Relaxed crystal structures

Te2I (P4/nmm), relaxed in r2SCAN+rVV10:
{"group": "P4/nmm", "origin": 2, "cell": {"a": 4.401, "c": 11.549}, "sites": [["Te", "2c", 0.25, 0.25, 0.1434], ["Te", "2c", 0.25, 0.25, 0.8647], ["I", "2c", 0.25, 0.25, 0.386]]}

Te2Br (P4/nmm), relaxed in r2SCAN+rVV10:
{"group": "P4/nmm", "origin": 2, "cell": {"a": 4.409, "c": 10.544}, "sites": [["Te", "2c", 0.25, 0.25, 0.1495], ["Te", "2c", 0.25, 0.25, 0.8522], ["Br", "2c", 0.25, 0.25, 0.3947]]}

Te2I (P21/m), relaxed in r2SCAN+rVV10:
{"group": "P2_1/m", "cell": {"a": 9.466, "b": 4.354, "c": 11.164, "beta": 106.82}, "sites": [["Te", "2e", 0.9804, 0.25, 0.168], ["Te", "2e", 0.8081, 0.25, 0.888], ["Te", "2e", 0.7776, 0.75, 0.2246], ["Te", "2e", 0.6146, 0.75, 0.9687], ["I", "2e", 0.1542, 0.25, 0.4242], ["I", "2e", 0.4515, 0.75, 0.6808]]}

Te2At (P4/nmm), relaxed in r2SCAN+rVV10:
{"group": "P4/nmm", "origin": 2, "cell": {"a": 4.406, "c": 11.769}, "sites": [["Te", "2c", 0.25, 0.25, 0.1414], ["Te", "2c", 0.25, 0.25, 0.8668], ["At", "2c", 0.25, 0.25, 0.3886]]}

LuTe2 (P-3m1), relaxed in r2SCAN+rVV10:
{"group": "P-3m1", "cell": {"a": 4.152, "c": 6.582}, "sites": [["Lu", "1a", 0, 0, 0], ["Te", "2d", "1/3", "2/3", 0.2683]]}
